Relaxed structures from a DFT study of these cases:
- an O vacancy with added F near the interface of amorphous HfO2 on amorphous InGaZnO4
- an O vacancy near the interface of amorphous HfO2 on amorphous InGaZnO4

They can include metastable forms and reference structures, such as a clean host or a free molecule. Learned potentials proposed many of the starting structures, and made any amorphous part.

A periodic cell (FGa20Hf40In20O160Zn20, charge -1), relaxed in r2SCAN:
261
Lattice="11 0 0 0 11 0 0 0 26.3517" pbc="T T T"
O 7.887 1.036 0.043
O 6.071 8.374 0.107
In 1.734 9.313 0.223
O 5.193 0.094 0.431
O 4.406 5.682 0.394
O 3.456 8.261 0.614
Ga 0.871 4.327 0.716
In 9.537 2.166 0.906
Zn 5.258 2.028 1.011
O 10.401 5.587 0.953
O 0.268 7.961 1.11
O 7.629 9.774 1.524
O 7.175 5.462 1.742
Zn 7.022 7.551 1.652
In 4.826 9.589 1.772
O 0.776 10.286 1.849
In 1.912 1.032 1.94
In 9.717 9.572 1.868
O 0.779 2.823 1.972
O 1.896 5.322 1.974
Zn 7.296 0.613 2.061
In 3.662 6.572 2.132
O 3.697 2.136 2.228
O 6.67 2.453 2.321
O 8.857 7.479 2.288
Ga 0.71 6.749 2.442
Ga 8.951 5.507 2.475
O 9.3 0.791 2.604
O 9.27 3.619 2.639
O 5.313 7.787 2.762
Zn 2.999 3.775 2.909
Zn 6.165 4.219 2.942
O 3.22 10.428 2.852
O 2.067 7.811 3.086
O 5.86 10.875 3.357
O 4.486 4.952 3.477
Ga 1.625 9.576 3.588
O 10.62 5.941 3.672
Zn 4.249 0.916 3.769
In 0.152 3.849 3.784
Zn 8.154 2.516 3.887
O 10.386 9.292 3.938
O 1.252 0.617 4.096
O 8.13 5.748 4.342
In 9.159 7.61 4.526
In 10.224 0.404 4.576
O 2.043 3.854 4.617
In 5.503 7.543 4.778
O 7.308 8.669 4.816
Ga 6.89 10.416 4.779
O 6.749 3.336 4.986
O 8.203 0.711 5.192
O 10.22 2.66 5.189
O 3.495 6.747 5.167
O 3.815 1.557 5.492
O 2.01 9.401 5.458
In 3.597 4.748 5.636
Ga 7.303 4.905 5.763
In 2.016 0.615 6.106
O 6.049 6.16 6.096
Zn 5.396 2.361 6.229
Ga 2.859 8 6.29
O 6.078 10.969 6.338
O 9.808 7.584 6.539
O 10.948 10.793 6.506
O 4.668 8.508 6.708
Zn 0.271 8.865 6.835
Ga 10.629 3.112 6.934
Ga 7.752 0.871 7.065
O 4.934 4.076 7.063
O 8.214 4.886 7.394
Ga 4.85 10.19 7.447
O 10.889 4.838 7.489
O 0.992 1.971 7.608
Ga 9.549 6.153 7.623
O 1.693 7.554 7.604
O 9.217 2.154 7.733
F 2.562 4.473 7.654
Zn 5.584 6.996 7.724
O 3.102 10.699 7.737
O 6.543 2.063 7.793
O 8.518 10.552 8.099
Zn 1.34 5.817 8.421
In 10.418 0.473 8.472
O 7.219 7.271 8.733
In 7.85 3.386 8.898
Ga 4.567 4.355 8.866
O 0.52 9.622 8.89
O 5.713 10.35 9.049
Zn 2.036 2.394 9.127
O 4.443 6.246 9.113
In 7.537 9.206 9.292
Ga 2.338 9.969 9.286
O 10.217 6.73 9.361
Zn 5.54 1.335 9.453
O 3.963 2.683 9.466
O 3.635 8.829 9.948
O 6.213 4.44 9.963
Ga 10.838 8.415 10.127
O 2.123 5.57 10.209
O 2.153 0.466 10.298
O 7.196 1.92 10.34
O 10.095 0.998 10.453
In 6.315 6.545 10.532
Ga 3.132 7.092 10.491
O 9.025 3.967 10.581
O 9.214 9.105 10.677
Ga 9.603 5.699 10.796
O 1.355 2.793 10.921
O 1.361 8.043 11.086
O 6.443 8.737 11.107
Ga 4.879 9.806 11.075
O 5.011 0.638 11.281
In 8.341 0.603 11.406
In 3.377 1.859 11.524
Zn 0.661 0.623 11.571
O 8.154 6.433 11.642
Zn 6.793 3.314 11.696
Ga 1.679 4.445 11.656
O 4.539 6.705 11.795
O 10.932 5.204 11.959
O 3.471 3.915 12.125
In 9.853 3.228 12.443
In 8.539 8.441 12.602
O 0.243 9.984 12.59
Ga 4.466 5.209 12.842
O 4.174 9.379 12.759
O 7.956 2.154 12.923
Ga 1.032 8.354 12.96
O 6.184 4.507 13.116
O 7.99 10.486 13.073
O 10.799 1.581 13.213
O 2.657 1.034 13.312
O 1.979 6.709 13.437
O 10.364 7.504 13.379
Zn 5.498 8.262 13.466
O 1.189 3.944 13.596
Zn 7.739 5.767 13.701
O 7.171 7.595 13.87
O 9.368 4.593 14.009
Zn 10.307 10.746 14.005
Hf 0.197 5.737 14.132
Zn 3.271 10.334 14.135
Hf 1.453 2.149 14.452
Hf 7.435 0.969 14.643
O 4.253 5.533 14.669
O 1.835 8.87 14.735
O 5.67 2.26 15.061
Hf 2.972 7.139 15.243
O 4.69 8.223 15.31
Hf 5.64 4.239 15.388
O 8.996 10.894 15.411
O 0.695 0.333 15.533
O 8.452 2.357 15.745
O 7.317 5.194 15.678
O 6.098 10.83 15.73
O 2.905 2.645 15.836
O 1.639 5.662 15.826
O 0.119 2.807 15.928
O 10.187 6.026 15.924
O 3.364 10.739 16.043
Hf 9.179 4.273 16.196
Hf 4.529 1.27 16.514
Hf 10.031 1.178 16.596
Hf 1.306 9.733 16.709
Hf 5.826 9.036 16.762
O 7.512 8.062 16.917
O 2.399 7.852 17.125
O 10.804 8.263 17.131
O 5.348 4.255 17.318
Hf 1.765 3.355 17.468
Hf 0.6 6.414 17.451
O 10.877 4.337 17.652
O 10.476 10.602 17.832
O 5.083 7.394 17.893
O 5.847 1.458 18.032
O 8.294 4.614 17.962
Hf 6.742 6.103 18.138
Hf 9.037 8.757 18.133
O 9.328 1.984 18.318
O 3.462 2.27 18.257
O 2.26 10.256 18.337
O 5.102 9.905 18.521
O 1.019 1.959 18.619
O 2.108 5.142 18.55
O 7.958 10.404 18.571
Hf 3.538 8.486 19.001
Hf 5.21 3.203 19.143
O 8.112 7.177 19.184
Hf 9.825 3.788 19.31
O 10.582 6.114 19.319
Hf 9.654 0.422 19.65
Hf 6.303 0.237 19.75
Hf 2.549 0.832 19.667
O 5.832 5.278 19.678
O 1.653 7.76 19.675
O 9.973 8.907 19.971
O 6.837 2.484 20.153
O 4.548 1.259 20.358
Hf 1.386 5.758 20.38
O 8.626 4.774 20.545
O 0.501 0.16 20.6
O 4.256 7.578 20.642
O 2.984 9.912 20.605
O 0.43 4.018 20.711
O 9.672 2.208 20.781
O 4.15 3.82 20.773
O 8.101 0.164 20.936
Hf 9.259 6.688 20.906
Hf 0.785 9.112 21.042
O 2.258 1.985 21.363
O 5.981 9.905 21.435
Hf 4.673 5.704 21.582
Hf 7.537 3.504 21.733
O 0.162 7.006 21.749
O 7.899 7.816 21.846
Hf 0.375 2.223 21.878
O 2.548 5.924 21.988
Hf 4.177 9.212 22.243
Hf 4.114 2.32 22.304
O 6.52 5.179 22.261
Hf 7.899 9.764 22.402
O 2.076 8.671 22.599
O 10.081 9.531 22.553
O 4.028 0.212 22.815
O 6.145 2.399 22.852
O 8.972 5.64 22.866
O 5.097 7.362 23.07
O 4.155 4.275 23.198
O 8.68 2.885 23.286
O 0.604 0.794 23.442
O 0.389 3.381 23.515
Hf 7.261 6.696 23.543
Hf 1.517 6.952 23.47
O 8.524 0.062 24.017
O 7.26 8.722 24.115
O 3.237 2.098 24.258
Hf 9.677 4.401 24.363
Hf 10.403 10.384 24.377
O 6.134 0.272 24.534
O 3.988 9.259 24.478
Hf 7.258 2.006 24.608
O 0.09 5.996 24.628
O 2.962 6.338 24.688
Hf 4.133 0.24 24.848
O 5.91 5.804 24.862
O 0.61 8.592 24.88
Hf 1.197 2.039 25.004
Hf 4.021 4.32 25.168
O 8.482 6.301 25.278
Hf 4.604 7.407 25.283
O 8.216 3.602 25.637
O 5.538 2.972 25.671
Hf 7.286 10.003 25.782
O 10.797 0.777 25.91
O 10.735 3.323 25.92
Hf 10.153 7.225 25.927
O 9.309 9.216 25.917
O 2.258 3.679 25.984
O 2.396 0.376 26.102
Zn 6.968 4.965 26.266

A periodic cell (FGa20Hf40In20O160Zn20, net moment 1 μB), relaxed in r2SCAN:
261
Lattice="11 0 0 0 11 0 0 0 26.3517" pbc="T T T"
O 7.839 1.004 0.1
O 6.088 8.385 0.113
In 1.734 9.292 0.249
O 5.194 0.083 0.449
O 4.439 5.708 0.428
Ga 0.879 4.384 0.688
O 3.471 8.276 0.662
O 10.319 5.576 0.801
In 9.477 2.207 0.873
Zn 5.247 2.031 0.982
O 0.194 7.959 1.146
Zn 6.972 7.452 1.592
O 7.598 9.805 1.572
O 7.205 5.399 1.709
O 1.87 5.555 1.741
In 4.844 9.578 1.814
In 9.729 9.579 1.844
O 0.785 10.303 1.84
In 1.894 1.069 1.909
Zn 7.279 0.618 2.063
O 0.919 2.959 2.054
O 3.691 2.187 2.175
Ga 9.041 5.501 2.205
In 3.681 6.616 2.211
O 6.705 2.427 2.3
O 8.768 7.481 2.255
Ga 0.716 6.806 2.52
O 9.268 0.796 2.584
O 9.286 3.643 2.591
Zn 2.944 3.857 2.748
O 5.391 7.778 2.778
O 3.243 10.489 2.848
Zn 6.245 4.186 2.973
O 2.03 7.891 3.142
O 4.553 4.896 3.419
O 5.891 10.926 3.353
O 10.441 5.953 3.582
Ga 1.653 9.669 3.603
Zn 4.249 0.988 3.707
Zn 8.246 2.529 3.945
In 0.151 3.83 3.892
O 10.307 9.291 3.91
O 1.204 0.608 4.072
O 2.001 4.634 4.245
O 7.674 6.006 4.531
In 9.126 7.608 4.509
In 10.169 0.361 4.586
In 5.807 7.206 4.763
Ga 6.819 10.398 4.843
O 3.724 6.873 4.927
O 6.737 3.33 4.968
O 7.293 8.677 4.969
O 9.931 2.712 5.141
O 8.146 0.678 5.211
O 3.739 1.813 5.346
In 3.625 4.831 5.503
O 2.066 9.476 5.465
F 1.312 2.798 5.787
Ga 7.26 4.835 5.898
In 1.972 0.729 6.13
Zn 5.411 2.204 6.062
Ga 2.995 8.026 6.113
O 5.926 0.111 6.299
O 5.63 5.617 6.312
O 9.933 7.516 6.461
O 10.929 10.784 6.484
O 4.737 8.5 6.736
Zn 0.39 8.835 6.757
Ga 10.707 2.978 6.909
Ga 7.733 1.002 7.07
O 0.058 4.731 7.423
O 8.31 4.932 7.402
O 1.81 7.419 7.37
O 3.291 4.495 7.539
Ga 4.842 10.177 7.472
Ga 9.782 6.082 7.566
O 9.162 2.173 7.729
O 6.448 2.273 7.674
Zn 5.52 6.973 7.723
O 3.119 10.8 7.727
O 0.845 1.784 7.922
Zn 1.73 5.585 8.047
O 8.419 10.592 8.047
In 10.336 0.382 8.505
O 7.158 7.287 8.682
O 0.584 9.546 8.835
In 7.808 3.47 8.9
O 5.721 10.441 9.043
Ga 4.18 4.527 9.245
O 4.479 6.435 9.247
Zn 2.006 2.245 9.289
O 10.252 6.66 9.319
In 7.53 9.201 9.257
Ga 2.359 10.029 9.265
Zn 5.47 1.407 9.442
O 3.909 2.675 9.582
O 6.084 4.481 9.989
O 3.623 8.903 9.981
O 2.384 5.362 10.104
Ga 10.887 8.319 10.052
O 7.146 1.979 10.257
O 2.178 0.426 10.399
O 10.015 0.926 10.487
In 6.313 6.593 10.541
Ga 3.131 7.129 10.518
O 8.988 3.967 10.6
O 9.262 9.019 10.584
Ga 9.624 5.685 10.777
O 1.317 2.718 11.065
O 1.377 7.888 11.066
O 6.468 8.781 11.089
Ga 4.888 9.836 11.099
O 5.086 0.66 11.336
In 8.204 0.642 11.381
Zn 0.608 0.602 11.585
In 3.413 1.819 11.643
O 8.171 6.433 11.608
Zn 6.773 3.374 11.678
Ga 1.706 4.403 11.661
O 10.991 5.197 11.907
O 4.529 6.74 11.862
O 3.493 3.908 12.165
In 9.867 3.196 12.426
In 8.574 8.439 12.538
O 0.259 9.936 12.582
O 4.206 9.397 12.781
O 7.901 2.168 12.894
Ga 4.464 5.231 12.883
Ga 1.045 8.314 12.957
O 8.043 10.487 13.05
O 6.188 4.533 13.141
O 10.764 1.545 13.249
O 2.674 1.008 13.396
O 2.003 6.688 13.444
O 10.377 7.469 13.352
Zn 5.515 8.249 13.472
O 1.177 3.921 13.619
Zn 7.765 5.781 13.7
O 7.21 7.612 13.833
O 9.384 4.58 13.98
Zn 10.254 10.7 13.971
Hf 0.211 5.715 14.126
Zn 3.281 10.294 14.177
Hf 1.419 2.121 14.476
Hf 7.415 0.969 14.632
O 4.255 5.516 14.714
O 1.839 8.848 14.746
O 5.649 2.256 15.068
Hf 2.981 7.129 15.264
O 4.704 8.213 15.314
Hf 5.668 4.235 15.392
O 8.959 10.874 15.407
O 0.666 0.306 15.542
O 8.429 2.351 15.729
O 7.341 5.2 15.675
O 6.084 10.832 15.729
O 1.642 5.657 15.832
O 2.873 2.613 15.865
O 10.19 6.013 15.91
O 0.093 2.784 15.955
O 3.359 10.711 16.085
Hf 9.184 4.262 16.191
Hf 4.514 1.263 16.524
Hf 9.998 1.149 16.585
Hf 1.305 9.728 16.72
Hf 5.825 9.04 16.768
O 7.51 8.064 16.927
O 2.4 7.849 17.142
O 10.797 8.259 17.138
O 5.377 4.268 17.329
Hf 0.594 6.409 17.442
Hf 1.758 3.346 17.488
O 10.882 4.343 17.653
O 10.466 10.6 17.848
O 5.083 7.399 17.904
O 5.842 1.463 18.041
O 8.305 4.614 17.96
Hf 6.742 6.104 18.137
Hf 9.035 8.759 18.142
O 9.327 1.987 18.314
O 3.461 2.269 18.276
O 2.238 10.259 18.364
O 5.099 9.912 18.532
O 2.111 5.14 18.557
O 7.956 10.408 18.582
O 1.016 1.982 18.68
Hf 3.54 8.492 19.006
Hf 5.212 3.211 19.147
O 8.115 7.178 19.189
Hf 9.826 3.791 19.304
O 10.591 6.118 19.324
Hf 9.653 0.435 19.654
Hf 2.546 0.838 19.686
O 5.831 5.288 19.688
O 1.661 7.766 19.693
Hf 6.3 0.243 19.751
O 9.972 8.899 19.992
O 6.833 2.498 20.169
O 4.549 1.262 20.38
Hf 1.389 5.759 20.375
O 8.627 4.788 20.535
O 0.491 0.166 20.625
O 2.982 9.914 20.622
O 0.425 4.03 20.731
O 4.26 7.586 20.653
O 9.663 2.224 20.788
O 4.15 3.823 20.781
O 8.1 0.175 20.943
Hf 9.266 6.7 20.901
Hf 0.796 9.115 21.04
O 2.26 1.987 21.395
O 5.98 9.908 21.443
Hf 4.68 5.707 21.575
Hf 7.56 3.526 21.73
O 0.167 7.021 21.759
Hf 0.37 2.241 21.882
O 7.902 7.82 21.855
O 2.553 5.924 21.991
Hf 4.181 9.207 22.245
Hf 4.118 2.322 22.31
O 6.521 5.184 22.267
Hf 7.899 9.769 22.396
O 2.073 8.681 22.615
O 10.052 9.551 22.591
O 4.019 0.207 22.831
O 6.162 2.409 22.875
O 8.969 5.623 22.863
O 5.093 7.365 23.083
O 4.157 4.276 23.203
O 8.693 2.902 23.296
O 0.595 0.807 23.463
O 0.391 3.393 23.532
Hf 7.256 6.701 23.542
Hf 1.534 6.95 23.45
O 8.497 0.112 24.044
O 7.247 8.748 24.113
O 3.26 2.106 24.282
Hf 9.688 4.425 24.377
Hf 10.393 10.417 24.391
O 6.107 0.295 24.547
O 3.975 9.247 24.503
Hf 7.275 1.991 24.57
O 0.098 6.023 24.604
O 2.967 6.327 24.706
Hf 4.105 0.227 24.853
O 5.909 5.814 24.866
O 0.597 8.635 24.906
Hf 1.201 2.052 25.012
Hf 4.004 4.345 25.165
O 8.479 6.332 25.248
Hf 4.599 7.399 25.305
O 5.581 3.05 25.707
O 8.25 3.558 25.671
Hf 7.246 10.011 25.764
O 10.766 0.816 25.936
O 10.769 3.33 25.946
Hf 10.142 7.265 25.883
O 9.275 9.256 25.942
O 2.273 3.675 25.996
O 2.373 0.382 26.104
Zn 6.845 4.818 26.254

A periodic cell (FGa20Hf40In20O160Zn20, net moment 1 μB), relaxed in r2SCAN:
261
Lattice="11 0 0 0 11 0 0 0 26.3517" pbc="T T T"
O 7.868 0.996 0.09
O 6.085 8.37 0.121
In 1.744 9.286 0.217
O 4.398 5.692 0.425
O 5.197 0.077 0.453
O 3.466 8.249 0.638
Ga 0.897 4.317 0.721
In 9.541 2.179 0.891
O 10.39 5.579 0.883
Zn 5.215 2.037 0.972
O 0.219 7.947 1.105
Zn 6.951 7.422 1.618
O 7.6 9.806 1.555
O 7.177 5.376 1.724
In 4.86 9.54 1.794
In 9.713 9.567 1.835
O 0.776 10.27 1.828
In 1.885 1.035 1.912
Zn 7.255 0.621 2.017
O 0.745 2.821 1.981
O 1.851 5.329 1.998
O 3.661 2.162 2.173
Ga 9.009 5.501 2.228
In 3.664 6.572 2.204
O 8.777 7.459 2.228
O 6.668 2.426 2.268
Ga 0.671 6.751 2.45
O 9.253 0.818 2.599
O 9.252 3.654 2.648
O 5.368 7.752 2.801
O 3.241 10.43 2.806
Zn 2.995 3.751 2.976
Zn 6.225 4.196 3.037
O 2.029 7.8 3.056
O 5.914 10.918 3.352
O 4.5 4.924 3.487
Ga 1.653 9.58 3.531
O 10.45 5.947 3.618
Zn 4.261 0.927 3.668
In 0.139 3.862 3.79
Zn 8.21 2.467 3.896
O 10.311 9.287 3.884
O 1.239 0.606 4.059
In 9.124 7.621 4.515
In 10.226 0.364 4.579
O 2.011 4.049 4.625
O 7.646 6.067 4.557
In 5.782 7.29 4.827
O 6.764 3.379 4.866
O 7.331 8.73 4.919
Ga 6.871 10.453 4.85
O 3.673 6.937 5.043
O 8.213 0.753 5.191
O 10.25 2.643 5.192
O 3.695 1.677 5.3
O 1.993 9.38 5.359
In 3.635 4.936 5.604
Ga 7.249 4.827 5.886
In 2.041 0.552 6.09
Zn 5.247 2.123 6.247
O 6.03 0.129 6.342
Ga 3.06 8.168 6.276
O 5.642 5.634 6.351
O 9.947 7.526 6.459
O 10.967 10.75 6.49
O 4.901 8.543 6.702
Zn 0.411 8.796 6.771
Ga 10.732 3.054 6.94
Ga 7.787 1.072 7.055
O 0.123 4.778 7.435
O 8.368 4.932 7.357
O 6.628 2.47 7.504
O 1.847 7.446 7.456
O 2.983 10.169 7.546
Ga 4.859 10.266 7.518
O 1.088 1.908 7.604
O 3.302 4.484 7.621
Ga 9.801 6.105 7.57
O 9.285 2.202 7.777
Zn 5.588 7.014 7.754
F 4.238 1.241 7.877
Zn 1.77 5.633 8.135
O 8.446 10.662 8.06
In 10.414 0.408 8.446
O 7.225 7.297 8.715
In 7.846 3.519 8.896
O 0.532 9.534 8.852
O 5.732 10.384 9.118
Zn 2.146 2.291 9.152
Ga 4.231 4.608 9.293
O 4.513 6.494 9.278
O 10.24 6.67 9.332
In 7.554 9.234 9.25
Ga 2.333 9.929 9.27
Zn 5.434 1.438 9.505
O 3.949 2.845 9.786
O 6.15 4.541 10.015
Ga 10.855 8.332 10.082
O 3.616 8.908 10.084
O 2.2 0.479 10.209
O 7.155 1.982 10.191
O 2.404 5.424 10.16
O 10.094 0.944 10.412
O 8.992 3.98 10.624
In 6.335 6.642 10.575
Ga 3.136 7.157 10.591
O 9.245 9.052 10.609
Ga 9.61 5.707 10.792
O 1.35 2.744 10.964
O 1.354 7.913 11.082
O 6.496 8.785 11.134
Ga 4.928 9.87 11.098
In 8.289 0.7 11.324
O 5.063 0.701 11.362
Zn 0.674 0.655 11.53
In 3.389 1.875 11.65
Zn 6.789 3.413 11.657
Ga 1.681 4.413 11.652
O 8.176 6.45 11.654
O 10.986 5.24 11.915
O 4.539 6.759 11.912
O 3.401 3.93 12.326
In 9.856 3.254 12.486
In 8.534 8.473 12.546
O 0.305 9.991 12.551
O 4.237 9.456 12.795
O 7.894 2.203 12.853
Ga 4.448 5.245 12.919
Ga 1.03 8.351 12.963
O 8.064 10.547 12.998
O 10.741 1.557 13.203
O 6.177 4.549 13.16
O 2.598 1.002 13.345
O 10.362 7.522 13.374
O 1.989 6.71 13.454
Zn 5.5 8.265 13.479
O 1.058 3.911 13.626
Zn 7.738 5.823 13.735
O 7.198 7.654 13.876
Zn 10.225 10.727 13.906
O 9.343 4.633 14.004
Hf 0.193 5.755 14.136
Zn 3.26 10.322 14.164
Hf 1.383 2.118 14.477
Hf 7.39 0.984 14.593
O 1.831 8.87 14.749
O 4.261 5.543 14.754
O 5.625 2.261 15.044
Hf 2.974 7.145 15.269
O 4.689 8.239 15.318
Hf 5.667 4.241 15.392
O 8.933 10.881 15.365
O 0.638 0.319 15.528
O 8.394 2.364 15.703
O 7.321 5.232 15.725
O 6.076 10.841 15.715
O 1.627 5.672 15.826
O 2.841 2.618 15.85
O 10.178 6.024 15.93
O 0.045 2.781 15.951
O 3.333 10.744 16.07
Hf 9.182 4.265 16.199
Hf 4.508 1.274 16.512
Hf 9.958 1.14 16.563
Hf 1.292 9.743 16.709
Hf 5.833 9.047 16.761
O 7.511 8.057 16.922
O 2.394 7.856 17.142
O 10.798 8.262 17.137
O 5.356 4.241 17.324
Hf 0.595 6.415 17.449
Hf 1.749 3.343 17.489
O 10.882 4.342 17.652
O 10.457 10.602 17.828
O 5.085 7.397 17.892
O 5.836 1.454 18.033
O 8.305 4.596 17.972
Hf 6.745 6.097 18.114
Hf 9.032 8.748 18.136
O 9.316 1.98 18.302
O 3.454 2.263 18.265
O 2.233 10.258 18.355
O 5.095 9.907 18.523
O 2.112 5.135 18.554
O 7.95 10.399 18.566
O 1.01 1.988 18.693
Hf 3.539 8.487 18.995
Hf 5.208 3.203 19.14
O 8.114 7.164 19.181
Hf 9.825 3.778 19.3
O 10.587 6.113 19.325
Hf 9.652 0.425 19.641
Hf 6.298 0.237 19.741
Hf 2.546 0.832 19.678
O 5.833 5.276 19.673
O 1.659 7.757 19.684
O 9.97 8.9 19.982
O 6.83 2.481 20.16
O 4.546 1.254 20.372
Hf 1.386 5.75 20.373
O 8.633 4.773 20.545
O 0.491 0.157 20.616
O 4.26 7.58 20.645
O 2.981 9.906 20.614
O 0.424 4.021 20.729
O 9.662 2.209 20.776
O 4.15 3.815 20.777
O 8.099 0.158 20.931
Hf 9.259 6.689 20.9
Hf 0.795 9.107 21.03
O 2.262 1.977 21.39
O 5.977 9.902 21.44
Hf 4.682 5.701 21.565
Hf 7.548 3.509 21.719
O 0.163 7.013 21.753
O 7.891 7.809 21.849
Hf 0.371 2.227 21.866
O 2.554 5.919 21.984
Hf 4.179 9.198 22.238
Hf 4.117 2.315 22.304
O 6.52 5.174 22.266
Hf 7.894 9.757 22.388
O 2.073 8.673 22.607
O 10.049 9.54 22.578
O 4.018 0.201 22.829
O 6.16 2.395 22.872
O 8.969 5.636 22.866
O 5.095 7.353 23.078
O 4.156 4.269 23.196
O 8.692 2.893 23.28
Hf 1.527 6.943 23.444
O 0.596 0.796 23.45
O 0.395 3.381 23.516
Hf 7.254 6.685 23.546
O 8.499 0.099 24.034
O 7.257 8.727 24.116
O 3.258 2.102 24.281
Hf 9.686 4.408 24.361
Hf 10.394 10.404 24.375
O 6.113 0.282 24.549
O 3.979 9.24 24.496
Hf 7.284 1.981 24.569
O 0.094 6.01 24.607
O 2.962 6.32 24.695
Hf 4.111 0.22 24.849
O 5.905 5.802 24.88
O 0.592 8.62 24.882
Hf 1.198 2.048 24.996
Hf 4.003 4.332 25.158
O 8.484 6.289 25.271
Hf 4.593 7.389 25.3
O 5.576 3.038 25.695
O 8.251 3.546 25.66
Hf 7.252 9.997 25.761
O 10.776 0.804 25.92
O 10.76 3.34 25.918
Hf 10.14 7.251 25.876
O 9.282 9.24 25.934
O 2.271 3.667 25.998
O 2.375 0.365 26.093
Zn 6.853 4.794 26.261
